Relaxed structures from a DFT study of V on Mo's site at the top of the slip by 1/2[11-1] on (112) in Mo (Im-3m)

They can include metastable forms and reference structures, such as a clean host or a free molecule. Learned potentials proposed many of the starting structures, and made any amorphous part.

A guest at one site (Mo101V), relaxed in r2SCAN with the slip held:
102
Lattice="0 -8.9119 0 8.1861 4.4559 0 0.6458 -2.228 22.0509" pbc="T T T"
Mo 0.909 -6.684 0.547
Mo 3.638 -6.684 0.547
Mo 0.909 -2.228 0.547
Mo 3.638 -2.227 0.547
Mo 6.367 -2.228 0.546
Mo 6.368 2.228 0.547
Mo 1.82 -4.456 1.836
Mo 4.549 -4.456 1.835
Mo 7.275 -4.456 1.834
Mo 1.819 0 1.836
Mo 4.548 0 1.834
Mo 7.276 0 1.836
Mo 2.729 -6.684 3.124
Mo 2.73 -2.228 3.124
Mo 5.456 -2.228 3.125
Mo 8.187 -2.227 3.124
Mo 5.456 2.228 3.125
Mo 8.186 2.227 3.124
Mo 0.908 -8.912 4.408
Mo 0.911 -4.456 4.415
Mo 3.64 -4.456 4.416
Mo 6.367 -4.456 4.412
Mo 3.635 0 4.417
Mo 6.368 0 4.416
Mo 1.819 -6.681 5.7
Mo 4.549 -6.683 5.7
Mo 1.819 -2.231 5.7
Mo 4.549 -2.229 5.701
Mo 7.276 -2.226 5.7
Mo 7.275 2.226 5.699
Mo 2.732 -4.456 6.978
Mo 5.464 -4.456 6.978
Mo 8.189 -4.456 6.969
Mo 2.721 0 6.975
Mo 5.45 0 6.972
Mo 8.188 0 6.978
Mo 0.915 -6.694 8.26
Mo 3.631 -6.691 8.268
Mo 0.915 -2.219 8.259
Mo 3.63 -2.22 8.268
Mo 6.368 -2.224 8.261
Mo 6.37 2.224 8.26
V 1.793 -8.912 9.485
Mo 4.571 -4.455 9.538
Mo 7.34 -4.457 9.541
Mo 4.505 0.002 9.539
Mo 7.242 0 9.534
Mo 1.836 -4.457 9.551
Mo 1.558 -6.744 11.004
Mo 4.29 -6.672 11.038
Mo 1.557 -2.169 11.002
Mo 4.289 -2.237 11.038
Mo 7.007 -2.235 11.034
Mo 7.002 2.234 11.036
Mo 2.466 -8.912 12.278
Mo 2.457 -4.456 12.306
Mo 5.192 -4.455 12.326
Mo 7.908 -4.456 12.326
Mo 5.193 0 12.313
Mo 7.946 0 12.298
Mo 0.647 -6.687 13.596
Mo 3.372 -6.687 13.599
Mo 6.104 -6.689 13.605
Mo 0.647 -2.225 13.596
Mo 3.371 -2.225 13.599
Mo 6.105 -2.223 13.604
Mo 1.555 -8.912 14.87
Mo 1.557 -4.456 14.868
Mo 4.282 -4.456 14.87
Mo 7.013 -4.456 14.876
Mo 4.281 0 14.869
Mo 7.016 0 14.869
Mo 2.464 -6.683 16.158
Mo 5.193 -6.686 16.159
Mo 2.465 -2.229 16.158
Mo 5.193 -2.226 16.159
Mo 7.923 -2.227 16.159
Mo 7.924 2.228 16.159
Mo 0.647 -8.912 17.448
Mo 3.374 -8.912 17.449
Mo 0.646 -4.456 17.447
Mo 3.374 -4.456 17.447
Mo 6.102 -4.456 17.448
Mo 6.104 0 17.447
Mo 1.555 -6.684 18.737
Mo 4.284 -6.685 18.737
Mo 7.013 -6.684 18.737
Mo 1.555 -2.228 18.737
Mo 4.284 -2.227 18.738
Mo 7.013 -2.228 18.738
Mo 2.465 -8.912 20.025
Mo 2.465 -4.456 20.024
Mo 5.193 -4.456 20.025
Mo 7.922 -4.456 20.026
Mo 5.195 0 20.025
Mo 7.921 0 20.025
Mo 0.646 -6.684 21.312
Mo 3.374 -6.684 21.312
Mo 6.103 -6.684 21.31
Mo 0.647 -2.228 21.312
Mo 3.374 -2.228 21.311
Mo 6.103 -2.228 21.312

A guest at one site (Mo101V), relaxed in r2SCAN with the slip held:
102
Lattice="0 -8.9119 0 8.1861 4.4559 0 0.6458 -2.228 22.0509" pbc="T T T"
Mo 0.909 -6.684 0.549
Mo 3.64 -6.684 0.547
Mo 0.909 -2.228 0.548
Mo 3.639 -2.228 0.547
Mo 6.366 -2.228 0.547
Mo 6.367 2.228 0.548
Mo 1.82 -4.456 1.835
Mo 4.547 -4.456 1.836
Mo 7.276 -4.456 1.836
Mo 1.82 0 1.836
Mo 4.547 0 1.836
Mo 7.277 0 1.835
Mo 2.726 -6.684 3.129
Mo 2.728 -2.228 3.124
Mo 5.459 -2.228 3.124
Mo 8.185 -2.228 3.121
Mo 5.458 2.228 3.126
Mo 8.187 2.228 3.125
Mo 0.909 -8.913 4.412
Mo 0.909 -4.455 4.411
Mo 3.639 -4.455 4.412
Mo 6.367 -4.455 4.412
Mo 3.639 -0.002 4.412
Mo 6.366 0 4.411
Mo 1.817 -6.684 5.703
Mo 4.548 -6.684 5.699
Mo 1.819 -2.228 5.701
Mo 4.545 -2.228 5.699
Mo 7.281 -2.228 5.706
Mo 7.276 2.228 5.704
Mo 2.724 -4.464 6.969
Mo 5.458 -4.456 6.971
Mo 8.191 -4.444 6.969
Mo 2.724 0.008 6.969
Mo 5.458 0 6.971
Mo 8.191 -0.012 6.969
V 0.914 -6.683 8.23
Mo 6.377 -2.228 8.249
Mo 3.618 -6.684 8.257
Mo 0.908 -2.229 8.261
Mo 3.642 -2.228 8.261
Mo 6.37 2.228 8.253
Mo 1.806 -8.892 9.521
Mo 1.803 -4.477 9.52
Mo 4.545 -4.459 9.533
Mo 7.294 -4.43 9.526
Mo 4.546 0.003 9.532
Mo 7.292 -0.026 9.528
Mo 1.559 -6.684 11.003
Mo 4.279 -6.684 11.034
Mo 1.558 -2.227 11.03
Mo 4.286 -2.228 11.038
Mo 7.012 -2.229 11.038
Mo 7.011 2.229 11.023
Mo 2.463 -8.911 12.312
Mo 2.464 -4.457 12.312
Mo 5.193 -4.457 12.317
Mo 7.924 -4.456 12.312
Mo 5.194 0.001 12.317
Mo 7.924 0 12.311
Mo 0.646 -6.684 13.603
Mo 3.371 -6.684 13.598
Mo 6.105 -6.684 13.598
Mo 0.646 -2.228 13.598
Mo 3.374 -2.228 13.603
Mo 6.104 -2.228 13.607
Mo 1.555 -8.912 14.873
Mo 1.555 -4.456 14.873
Mo 4.284 -4.457 14.873
Mo 7.013 -4.457 14.874
Mo 4.284 0.001 14.873
Mo 7.013 0.001 14.875
Mo 2.465 -6.684 16.161
Mo 5.193 -6.684 16.16
Mo 2.465 -2.228 16.16
Mo 5.193 -2.228 16.161
Mo 7.923 -2.228 16.161
Mo 7.923 2.228 16.16
Mo 3.374 -4.456 17.449
Mo 6.103 -4.456 17.45
Mo 6.103 0 17.45
Mo 0.646 -8.912 17.45
Mo 3.374 -8.912 17.45
Mo 0.646 -4.456 17.45
Mo 1.556 -6.684 18.738
Mo 4.285 -6.684 18.738
Mo 7.012 -6.684 18.739
Mo 1.555 -2.228 18.738
Mo 4.284 -2.228 18.738
Mo 7.013 -2.228 18.739
Mo 2.465 -8.912 20.026
Mo 2.465 -4.456 20.026
Mo 5.193 -4.456 20.026
Mo 7.923 -4.456 20.026
Mo 5.193 0 20.027
Mo 7.922 0 20.026
Mo 0.646 -6.684 21.312
Mo 3.374 -6.684 21.312
Mo 6.104 -6.684 21.311
Mo 0.646 -2.228 21.312
Mo 3.374 -2.228 21.312
Mo 6.104 -2.228 21.311

A guest at one site (Mo101V), relaxed in r2SCAN with the slip held:
102
Lattice="0 -8.9119 0 8.1861 4.4559 0 0.6458 -2.228 22.0509" pbc="T T T"
Mo 0.91 -6.684 0.549
Mo 3.638 -6.684 0.549
Mo 0.91 -2.228 0.549
Mo 3.638 -2.227 0.549
Mo 6.366 -2.228 0.549
Mo 6.367 2.228 0.549
Mo 1.819 -4.456 1.838
Mo 4.548 -4.456 1.836
Mo 7.277 -4.456 1.837
Mo 1.819 0 1.836
Mo 4.546 0 1.84
Mo 7.277 0 1.838
Mo 2.729 -6.684 3.125
Mo 2.729 -2.228 3.125
Mo 5.457 -2.228 3.125
Mo 8.186 -2.228 3.123
Mo 5.457 2.228 3.125
Mo 8.186 2.229 3.124
Mo 0.914 -8.912 4.419
Mo 0.912 -4.456 4.415
Mo 3.639 -4.456 4.413
Mo 6.366 -4.456 4.411
Mo 3.632 0 4.422
Mo 6.367 0 4.413
Mo 1.823 -6.693 5.698
Mo 4.542 -6.692 5.701
Mo 1.824 -2.218 5.699
Mo 4.543 -2.22 5.701
Mo 7.278 -2.227 5.697
Mo 7.277 2.227 5.696
V 2.727 0 6.949
Mo 2.73 -4.456 6.969
Mo 5.461 -4.456 6.965
Mo 8.2 -4.456 6.962
Mo 5.444 0 6.962
Mo 8.183 0 6.966
Mo 0.917 -6.692 8.244
Mo 3.631 -6.698 8.241
Mo 0.918 -2.219 8.244
Mo 3.631 -2.214 8.243
Mo 6.366 -2.225 8.252
Mo 6.366 2.226 8.253
Mo 1.831 -8.912 9.509
Mo 1.817 -4.456 9.532
Mo 4.57 -4.456 9.527
Mo 7.283 -4.456 9.53
Mo 4.509 0 9.514
Mo 7.277 0.001 9.53
Mo 1.556 -6.686 11.031
Mo 4.286 -6.687 11.031
Mo 1.555 -2.228 11.03
Mo 4.286 -2.225 11.031
Mo 7.011 -2.233 11.034
Mo 7.01 2.235 11.035
Mo 2.463 -8.912 12.308
Mo 2.466 -4.456 12.316
Mo 5.19 -4.456 12.313
Mo 7.923 -4.456 12.317
Mo 5.196 0 12.311
Mo 7.923 0 12.313
Mo 0.646 -6.684 13.603
Mo 3.374 -6.685 13.602
Mo 6.103 -6.685 13.604
Mo 0.646 -2.228 13.603
Mo 3.374 -2.227 13.601
Mo 6.103 -2.227 13.603
Mo 1.556 -8.912 14.874
Mo 1.556 -4.456 14.875
Mo 4.285 -4.456 14.875
Mo 7.012 -4.456 14.874
Mo 4.283 0 14.873
Mo 7.013 0 14.874
Mo 2.465 -6.684 16.162
Mo 5.193 -6.684 16.162
Mo 2.465 -2.228 16.162
Mo 5.193 -2.228 16.162
Mo 7.923 -2.228 16.162
Mo 7.922 2.228 16.162
Mo 0.646 -8.912 17.451
Mo 3.375 -8.912 17.451
Mo 0.646 -4.456 17.451
Mo 3.375 -4.456 17.451
Mo 6.103 -4.456 17.451
Mo 6.103 0 17.451
Mo 1.555 -6.684 18.74
Mo 4.284 -6.684 18.74
Mo 7.012 -6.684 18.74
Mo 1.555 -2.228 18.74
Mo 4.284 -2.228 18.74
Mo 7.013 -2.228 18.74
Mo 2.465 -8.912 20.027
Mo 2.465 -4.456 20.027
Mo 5.193 -4.456 20.027
Mo 7.922 -4.456 20.027
Mo 5.194 0 20.027
Mo 7.922 0 20.027
Mo 0.646 -6.684 21.314
Mo 3.375 -6.684 21.314
Mo 6.103 -6.684 21.313
Mo 0.646 -2.228 21.313
Mo 3.374 -2.228 21.314
Mo 6.104 -2.228 21.313

A guest at one site (Mo101V), relaxed in r2SCAN with the slip held:
102
Lattice="0 -8.9119 0 8.1861 4.4559 0 0.6458 -2.228 22.0509" pbc="T T T"
V 0.91 -6.684 0.543
Mo 3.624 -6.684 0.545
Mo 0.91 -2.228 0.544
Mo 3.641 -2.228 0.544
Mo 6.381 -2.228 0.544
Mo 6.364 2.228 0.545
Mo 1.814 -4.467 1.822
Mo 4.546 -4.456 1.828
Mo 7.283 -4.447 1.823
Mo 1.814 0.011 1.822
Mo 4.546 0 1.828
Mo 7.283 -0.009 1.823
Mo 2.721 -6.684 3.104
Mo 2.727 -2.228 3.111
Mo 5.459 -2.228 3.114
Mo 8.192 -2.228 3.1
Mo 5.459 2.228 3.114
Mo 8.186 2.228 3.113
Mo 0.91 -8.912 4.4
Mo 0.91 -4.456 4.4
Mo 3.638 -4.457 4.402
Mo 6.367 -4.456 4.401
Mo 3.638 0.001 4.402
Mo 6.367 0 4.4
Mo 1.819 -6.684 5.688
Mo 4.547 -6.684 5.688
Mo 1.819 -2.228 5.687
Mo 4.547 -2.228 5.687
Mo 7.278 -2.228 5.685
Mo 7.277 2.228 5.688
Mo 2.728 -4.456 6.96
Mo 5.458 -4.456 6.96
Mo 8.186 -4.456 6.96
Mo 2.728 0 6.96
Mo 5.458 0 6.96
Mo 8.186 0 6.959
Mo 0.909 -6.684 8.248
Mo 3.639 -6.684 8.25
Mo 0.909 -2.228 8.249
Mo 3.639 -2.228 8.25
Mo 6.367 -2.228 8.25
Mo 6.367 2.228 8.249
Mo 1.819 -8.911 9.531
Mo 1.819 -4.456 9.531
Mo 4.548 -4.456 9.532
Mo 7.277 -4.456 9.532
Mo 4.548 0 9.532
Mo 7.277 -0.001 9.532
Mo 1.556 -6.684 11.037
Mo 4.283 -6.684 11.037
Mo 1.556 -2.228 11.037
Mo 4.284 -2.228 11.037
Mo 7.013 -2.228 11.037
Mo 7.013 2.228 11.037
Mo 2.465 -8.912 12.318
Mo 2.465 -4.456 12.318
Mo 5.193 -4.456 12.318
Mo 7.922 -4.456 12.319
Mo 5.194 0 12.319
Mo 7.923 0 12.318
Mo 0.646 -6.684 13.608
Mo 3.374 -6.684 13.608
Mo 6.103 -6.684 13.608
Mo 0.646 -2.228 13.608
Mo 3.374 -2.228 13.608
Mo 6.103 -2.228 13.608
Mo 1.555 -8.912 14.881
Mo 1.555 -4.456 14.88
Mo 4.284 -4.456 14.88
Mo 7.013 -4.456 14.88
Mo 4.284 0 14.88
Mo 7.012 0 14.88
Mo 2.465 -6.685 16.168
Mo 5.193 -6.684 16.168
Mo 2.465 -2.228 16.168
Mo 5.193 -2.228 16.168
Mo 7.923 -2.228 16.168
Mo 7.923 2.228 16.168
Mo 0.646 -8.912 17.457
Mo 3.373 -8.912 17.46
Mo 0.646 -4.456 17.457
Mo 3.374 -4.456 17.456
Mo 6.104 -4.456 17.457
Mo 6.104 0 17.458
Mo 1.555 -6.684 18.746
Mo 4.284 -6.684 18.745
Mo 7.013 -6.683 18.744
Mo 1.555 -2.228 18.746
Mo 4.284 -2.228 18.745
Mo 7.013 -2.229 18.744
Mo 2.459 -8.912 20.044
Mo 2.465 -4.456 20.031
Mo 5.193 -4.456 20.03
Mo 7.929 -4.456 20.04
Mo 5.193 0 20.031
Mo 7.923 0 20.034
Mo 0.65 -6.694 21.319
Mo 3.368 -6.693 21.318
Mo 6.105 -6.684 21.313
Mo 0.65 -2.217 21.32
Mo 3.368 -2.219 21.318
Mo 6.105 -2.228 21.314

A guest at one site (Mo101V), relaxed in r2SCAN with the slip held:
102
Lattice="0 -8.9119 0 8.1861 4.4559 0 0.6458 -2.228 22.0509" pbc="T T T"
Mo 0.905 -6.673 0.535
Mo 3.637 -6.684 0.542
Mo 0.905 -2.239 0.535
Mo 3.637 -2.228 0.542
Mo 6.373 -2.219 0.536
Mo 6.373 2.219 0.537
Mo 1.812 -4.456 1.816
Mo 4.549 -4.456 1.827
Mo 7.276 -4.456 1.826
Mo 1.818 0 1.823
Mo 4.549 0 1.826
Mo 7.283 0 1.813
Mo 2.728 -6.683 3.114
Mo 2.728 -2.229 3.114
Mo 5.458 -2.228 3.113
Mo 8.186 -2.228 3.112
Mo 5.458 2.228 3.113
Mo 8.186 2.228 3.112
Mo 0.91 -8.912 4.401
Mo 0.91 -4.456 4.401
Mo 3.638 -4.456 4.401
Mo 6.367 -4.456 4.402
Mo 3.638 0 4.401
Mo 6.368 0 4.398
Mo 1.819 -6.684 5.689
Mo 4.548 -6.684 5.689
Mo 1.819 -2.228 5.689
Mo 4.548 -2.228 5.689
Mo 7.276 -2.228 5.689
Mo 7.276 2.227 5.689
Mo 2.729 -4.456 6.961
Mo 5.457 -4.456 6.961
Mo 8.186 -4.456 6.961
Mo 2.729 0 6.961
Mo 5.457 0 6.961
Mo 8.186 0 6.96
Mo 0.909 -6.684 8.251
Mo 3.638 -6.684 8.251
Mo 0.91 -2.228 8.25
Mo 3.638 -2.228 8.251
Mo 6.367 -2.228 8.251
Mo 6.367 2.228 8.251
Mo 1.819 -8.912 9.532
Mo 1.819 -4.456 9.532
Mo 4.548 -4.456 9.533
Mo 7.276 -4.456 9.533
Mo 4.548 0 9.533
Mo 7.276 0 9.533
Mo 1.556 -6.684 11.037
Mo 4.284 -6.684 11.037
Mo 1.555 -2.228 11.037
Mo 4.283 -2.228 11.038
Mo 7.013 -2.228 11.038
Mo 7.013 2.228 11.038
Mo 2.465 -8.912 12.319
Mo 2.465 -4.456 12.319
Mo 5.193 -4.456 12.319
Mo 7.922 -4.456 12.32
Mo 5.194 0 12.319
Mo 7.923 0 12.32
Mo 0.646 -6.684 13.61
Mo 3.375 -6.684 13.609
Mo 6.103 -6.684 13.609
Mo 0.646 -2.228 13.609
Mo 3.374 -2.228 13.609
Mo 6.103 -2.228 13.609
Mo 1.556 -8.911 14.882
Mo 1.556 -4.456 14.882
Mo 4.283 -4.456 14.881
Mo 7.013 -4.456 14.881
Mo 4.284 0 14.881
Mo 7.013 0 14.881
Mo 2.464 -6.684 16.172
Mo 5.194 -6.684 16.169
Mo 2.465 -2.228 16.168
Mo 5.194 -2.228 16.169
Mo 7.922 -2.228 16.169
Mo 7.922 2.228 16.17
Mo 0.646 -8.912 17.459
Mo 3.374 -8.912 17.458
Mo 0.646 -4.456 17.458
Mo 3.374 -4.456 17.457
Mo 6.104 -4.455 17.456
Mo 6.104 -0.001 17.456
Mo 4.283 -6.684 18.744
Mo 7.014 -6.684 18.747
Mo 1.555 -2.228 18.745
Mo 4.283 -2.228 18.744
Mo 1.549 -6.684 18.758
Mo 7.02 -2.228 18.754
Mo 2.459 -8.903 20.034
Mo 2.459 -4.465 20.034
Mo 5.195 -4.456 20.028
Mo 7.927 -4.445 20.035
Mo 5.195 0 20.028
Mo 7.927 -0.011 20.035
V 0.646 -6.684 21.311
Mo 3.361 -6.684 21.311
Mo 6.1 -6.684 21.311
Mo 0.646 -2.228 21.311
Mo 3.377 -2.228 21.31
Mo 6.117 -2.228 21.31
